Relaxed point defects in TaNiP (Pnma)

Each is one defect in a periodic cell, named by the atoms that it adds and removes. Nearby atoms may have rearranged, and its site needn't be the most stable one. Unless it was free, the lattice is the bulk crystal's, which may come from another functional.

One interstitial He atom (HeNi16P16Ta16), relaxed in r2SCAN with the lattice free:
49
Lattice="-6.0686 0 7.1224 6.0909 7.125 0.019 -6.0909 7.125 -0.0191" pbc="T T T"
Ni -3.97 6.225 0.432
Ni -3.979 9.787 0.472
Ni 2.112 9.789 0.491
Ni 1.993 6.225 0.658
P -1.733 6.225 0.839
P -1.748 2.687 0.9
P 4.379 6.225 0.949
P -1.748 9.763 0.9
Ta 0.096 4.415 1.18
Ta -5.966 8.035 1.154
Ta 0.096 8.035 1.18
Ta 0.125 11.54 1.173
Ta -2.944 4.447 2.348
Ta -2.944 8.003 2.348
Ta 3.15 8.018 2.41
Ta -2.94 11.557 2.391
P -4.828 6.225 2.573
P -4.8 9.795 2.675
P 1.291 9.781 2.694
P 1.287 6.225 2.755
Ni -7.032 6.225 3.04
Ni -0.932 6.225 3.02
Ni -0.948 2.67 3.087
Ni -0.948 9.78 3.087
Ni -5.219 4.437 4.011
Ni -5.219 8.013 4.011
Ni 0.889 8.011 4.078
Ni -5.202 11.565 4.059
P -7.431 4.445 4.427
P -1.344 4.455 4.443
P -7.431 8.005 4.427
P -1.344 7.996 4.443
Ta -3.249 6.225 4.5
Ta -3.203 2.669 4.731
Ta -9.282 6.225 4.726
Ta -3.203 9.782 4.73
Ta -6.221 2.681 5.94
Ta -6.215 6.225 5.927
Ta -6.221 9.77 5.94
Ta -0.114 6.225 5.977
He -2.749 6.225 6.137
P -4.381 4.437 6.242
P -10.463 8.017 6.22
P -4.381 8.013 6.242
P -4.372 11.558 6.239
Ni -8.228 4.443 6.604
Ni -8.228 8.007 6.604
Ni -2.104 4.306 6.669
Ni -2.104 8.144 6.669

One Ta vacancy (Ni16P16Ta15), relaxed in r2SCAN:
47
Lattice="-6.0852 0 7.0591 -6.0852 0 -7.0591 6.0852 -7.1185 0" pbc="T T T"
P -1.642 -4.479 -6.174
Ta -2.892 -2.671 -4.693
P -4.764 -0.856 -4.444
Ni -0.897 -4.446 -4.019
Ni -6.982 -0.893 -4.019
Ni 0.896 -6.229 -3.077
Ni -5.164 -2.653 -3.038
P -1.328 -6.229 -2.684
P -7.405 -2.671 -2.65
P -1.32 -2.668 -2.65
Ta -3.177 -4.456 -2.336
Ta -9.262 -0.882 -2.336
Ta -3.185 -0.881 -2.343
Ta -0.138 -4.462 -1.171
Ta -6.224 -4.438 -1.161
Ta -6.223 -0.877 -1.171
P 1.726 -6.229 -0.861
P -4.364 -2.671 -0.857
P -4.439 -6.229 -0.782
Ni -2.163 -6.229 -0.466
Ni -8.22 -2.662 -0.468
Ni -2.134 -2.677 -0.468
Ni 3.961 -6.229 -0.419
Ni -3.962 -4.448 0.5
Ni 2.142 -4.442 0.493
Ni -10.047 -0.891 0.5
Ni -3.943 -0.897 0.493
P -1.722 -4.456 0.88
P -7.808 -0.882 0.88
P -1.642 -0.86 0.885
Ta 0.141 -6.229 1.183
Ta -5.947 -2.656 1.182
Ta 0.138 -2.683 1.182
Ta -2.882 -6.229 2.399
Ta 3.165 -6.229 2.363
Ta -2.892 -2.668 2.366
P -4.764 -4.483 2.615
P 1.338 -4.445 2.672
P -4.747 -0.894 2.672
Ni -0.896 -4.456 3.069
Ni -6.981 -0.883 3.069
Ni 0.93 -6.229 4.02
Ni -5.164 -2.686 4.021
P -1.308 -6.229 4.452
Ta -3.185 -4.458 4.716
Ta -6.224 -0.901 5.898
P -4.364 -2.668 6.202
